Relaxed crystal structures

Li5Cr3O8 (C2), relaxed in r2SCAN:
{"group": "C2", "cell": {"a": 8.265, "b": 5.676, "c": 7.028, "beta": 126.01}, "sites": [["Li", "2a", 0, 0, 0], ["Li", "4c", 0.1188, 0.7538, 0.7365], ["Li", "4c", 0.241, 0.9953, 0.4926], ["Cr", "2a", 0, 0.5024, 0], ["Cr", "4c", 0.1234, 0.2529, 0.7482], ["O", "2b", 0, 0.0193, 0.5], ["O", "2b", 0, 0.4725, 0.5], ["O", "4c", 0.0985, 0.261, 0.2327], ["O", "4c", 0.1344, 0.7355, 0.235], ["O", "4c", 0.2379, 0.5044, 0.9996]]}

Li4Cr3O8 (C2), relaxed in r2SCAN+U:
{"group": "C2", "cell": {"a": 8.425, "b": 5.63, "c": 6.987, "beta": 126.78}, "sites": [["Li", "4c", 0.1313, 0.7538, 0.7383], ["Li", "4c", 0.2335, 0.9959, 0.4749], ["Cr", "2a", 0, 0.5322, 0], ["Cr", "4c", 0.1152, 0.2502, 0.754], ["O", "2b", 0, 0.0154, 0.5], ["O", "2b", 0, 0.4725, 0.5], ["O", "4c", 0.09, 0.2632, 0.2321], ["O", "4c", 0.1487, 0.7303, 0.2476], ["O", "4c", 0.2296, 0.515, 0.998]]}
